Relaxed structures: Pa-3 MgTe2(100) on R-3c TeO3(01-12)

1 cell of MgTe2(100) on 2 of TeO3(01-12), with [001] along [20-2-1]; the film is strained by +4.0% and −1.9% in the plane and −0.5% along its normal. The learned potential PET-MAD placed the film on the substrate, for up to three pairs of terminations. DFT then relaxed up to 6 Å on each side of the interface, with the rest of the substrate held and the rest of the film rigid, and the same atoms of each slab alone.

The interface (14 Mg, 72 O and 52 Te atoms), relaxed in r2SCAN+rVV10:
138
Lattice="4.883 5.1811 0 -4.883 5.1811 0 0 0 60.48" pbc="T T F"
O -3.075 4.127 7.795
O 1.808 4.127 7.795
O -1.415 2.418 8.966
O -1.415 7.599 8.966
O -0.747 5.045 9.069
O 4.136 5.045 9.069
Te -2.429 4.055 9.47
Te 2.454 4.055 9.47
Te -0.014 1.45 9.819
Te -0.014 6.631 9.819
O -3.235 5.754 10.104
O 1.648 5.754 10.104
O 0.911 3.06 10.199
O 0.911 8.241 10.199
O -1.748 3.898 11.336
O 3.135 3.898 11.336
O -0.797 1.294 11.503
O -0.797 6.475 11.503
O 1.568 2.102 12.678
O -4.027 4.711 12.662
O 0.856 4.711 12.662
O 1.568 7.283 12.678
Te -2.439 3.747 13.172
Te 2.444 3.747 13.172
Te 0.004 1.151 13.251
Te 0.004 6.332 13.251
O -0.878 2.777 13.727
O -1.564 5.368 13.727
O 3.319 5.367 13.727
O -0.878 7.958 13.727
O 0.686 1.013 15.002
O -3.128 3.604 15.002
O 1.755 3.604 15.002
O 0.686 6.194 15.002
O -1.564 1.84 16.277
O -0.878 4.431 16.277
O 4.005 4.431 16.277
O -1.564 7.022 16.277
Te 0 0.869 16.776
Te -2.442 3.459 16.776
Te 2.442 3.459 16.776
Te 0 6.05 16.776
O 0.877 2.487 17.275
O -3.319 5.078 17.275
O 1.564 5.078 17.275
O 0.877 7.668 17.275
O -1.755 3.314 18.55
O -0.687 5.905 18.55
O 4.197 5.905 18.55
O -1.755 8.495 18.55
O 0.877 4.141 19.825
O -3.319 6.732 19.825
O 1.564 6.732 19.825
O 0.877 9.323 19.825
Te 0 0.579 20.324
Te -2.442 3.17 20.324
Te 2.442 3.17 20.324
Te 0 5.76 20.324
O -0.878 2.198 20.823
O -1.564 4.788 20.823
O 3.319 4.788 20.823
O -0.878 7.379 20.823
O 1.755 3.025 22.098
O -4.197 5.615 22.098
O 0.686 5.615 22.098
O 1.755 8.206 22.098
O -0.878 3.852 23.373
O -1.564 6.443 23.373
O 3.319 6.442 23.373
O -0.878 9.033 23.373
Te 0.004 0.294 23.852
Te -2.437 2.876 23.91
Te 2.447 2.882 23.882
Te -0.002 5.471 23.876
O 0.878 1.916 24.374
O -3.309 4.515 24.361
O 1.578 4.514 24.362
O 0.864 7.097 24.373
O 4.161 5.375 25.604
O -1.765 2.727 25.737
O -0.738 5.362 25.652
O -1.744 7.944 25.698
O 0.739 3.434 26.694
O 0.798 8.609 26.717
O 1.634 5.946 26.759
O -3.15 5.964 26.775
Te -4.736 5.091 27.263
Te 2.333 2.606 27.42
Te 0.081 5.073 27.354
Te 2.337 7.625 27.497
O -0.821 1.427 28.043
O 3.486 4.175 27.959
O -1.39 4.11 28.132
O -0.776 6.543 28.206
O 1.119 4.795 29.099
O -4.121 4.983 29.105
Mg -2.249 5.504 29.267
Mg 3.703 5.221 29.667
Te 0.587 3.703 30.714
Te 1.521 6.844 31.221
Te -1.667 8.094 31.359
Te -2.608 4.324 31.857
Te 0.221 2.151 33.696
Te 1.665 6.174 33.942
Mg 2.792 3.411 34.28
Mg -2.049 3.684 34.548
Te -0.829 6.172 35.232
Te -4.584 5.039 35.259
Te -2.135 2.448 37.15
Te 1.614 3.583 37.18
Mg 0.313 0.986 37.959
Mg 0.312 6.17 37.955
Te -0.992 8.758 38.738
Te -2.124 4.712 38.759
Te 0.312 2.123 40.656
Te 1.447 6.171 40.681
Mg -2.136 3.582 41.457
Mg 2.748 3.579 41.46
Te -0.829 6.172 42.238
Te -4.584 5.039 42.265
Te -2.135 2.448 44.156
Te 1.614 3.583 44.186
Mg 0.313 0.986 44.965
Mg 0.312 6.17 44.961
Te -0.992 8.758 45.744
Te -2.124 4.712 45.765
Te 0.312 2.123 47.662
Te 1.447 6.171 47.687
Mg -2.131 3.521 48.51
Mg 2.699 3.593 48.494
Te -0.884 6.162 49.142
Te -4.596 5.01 49.22
Te -2.066 2.506 51.34
Te 1.657 3.63 51.297
Mg 0.215 6.297 51.724
Mg 0.446 0.926 51.787
Te -0.873 8.831 52.749
Te -2.041 4.858 52.862

The strained slab of Pa-3 MgTe2(100) alone (14 Mg and 28 Te atoms), relaxed in r2SCAN+rVV10:
42
Lattice="4.883 5.1811 0 -4.883 5.1811 0 0 0 35.84" pbc="T T F"
Te 2.453 7.181 6.483
Te 1.32 3.152 6.581
Mg -0.043 0.725 7.574
Mg 0.225 5.677 7.625
Te -2.388 4.323 8.044
Te -1.238 8.381 8.083
Te 0.125 1.821 10.157
Te 1.312 5.836 10.221
Mg 2.609 3.23 10.883
Mg -2.326 3.304 10.87
Te -1.012 5.841 11.694
Te 0.117 9.89 11.721
Te 1.432 3.253 13.643
Te 2.565 7.299 13.613
Mg 0.13 0.655 14.421
Mg 0.129 5.84 14.418
Te -2.306 4.381 15.221
Te -1.175 8.427 15.2
Te 0.129 1.792 17.118
Te 1.264 5.84 17.143
Mg 2.565 3.249 17.922
Mg -2.319 3.252 17.919
Te -1.012 5.841 18.7
Te 0.117 9.89 18.727
Te 1.432 3.253 20.648
Te 2.565 7.299 20.619
Mg 0.13 0.655 21.427
Mg 0.129 5.84 21.423
Te -2.306 4.381 22.227
Te -1.175 8.427 22.206
Te 0.129 1.792 24.124
Te 1.264 5.84 24.149
Mg -2.314 3.191 24.972
Mg 2.517 3.263 24.956
Te -1.066 5.831 25.604
Te 0.105 9.861 25.683
Te 1.475 3.3 27.76
Te 2.634 7.357 27.802
Mg 0.263 0.596 28.249
Mg 0.033 5.967 28.186
Te -1.055 8.501 29.211
Te -2.224 4.528 29.324
